Relaxed crystal structures

RbClO4 (F-43m), relaxed in PBE:
{"group": "F-43m", "cell": {"a": 7.839}, "sites": [["Rb", "4a", 0, 0, 0], ["Cl", "4b", 0.5, 0.5, 0.5], ["O", "16e", 0.6081, 0.6081, 0.6081]]}

RbClO3 (R3m), relaxed in PBE:
{"group": "R3m", "cell": {"a": 6.044, "c": 9.54}, "sites": [["Rb", "3a", 0, 0, 0], ["Cl", "3a", 0, 0, 0.4916], ["O", "9b", 0.1341, -0.1341, 0.4325]]}

RbClO3 (I-43m), relaxed in PBE:
{"group": "I-43m", "cell": {"a": 9.362}, "sites": [["Rb", "8c", 0.1943, 0.1943, 0.1943], ["Cl", "2a", 0, 0, 0], ["Cl", "6b", 0, 0.5, 0.5], ["O", "24g", 0.0898, 0.0898, 0.5915]]}

RbClO4 (F-43m), relaxed in PBE:
{"group": "F-43m", "cell": {"a": 8.198}, "sites": [["Rb", "4a", 0, 0, 0], ["Cl", "4c", 0.25, 0.25, 0.25], ["O", "16e", 0.3535, 0.3535, 0.3535]]}

RbClO3 (P213), relaxed in PBE:
{"group": "P2_13", "cell": {"a": 7.648}, "sites": [["Rb", "4a", 0.0532, 0.0532, 0.0532], ["Cl", "4a", 0.4375, 0.4375, 0.4375], ["O", "12b", 0.3316, 0.5731, 0.5345]]}
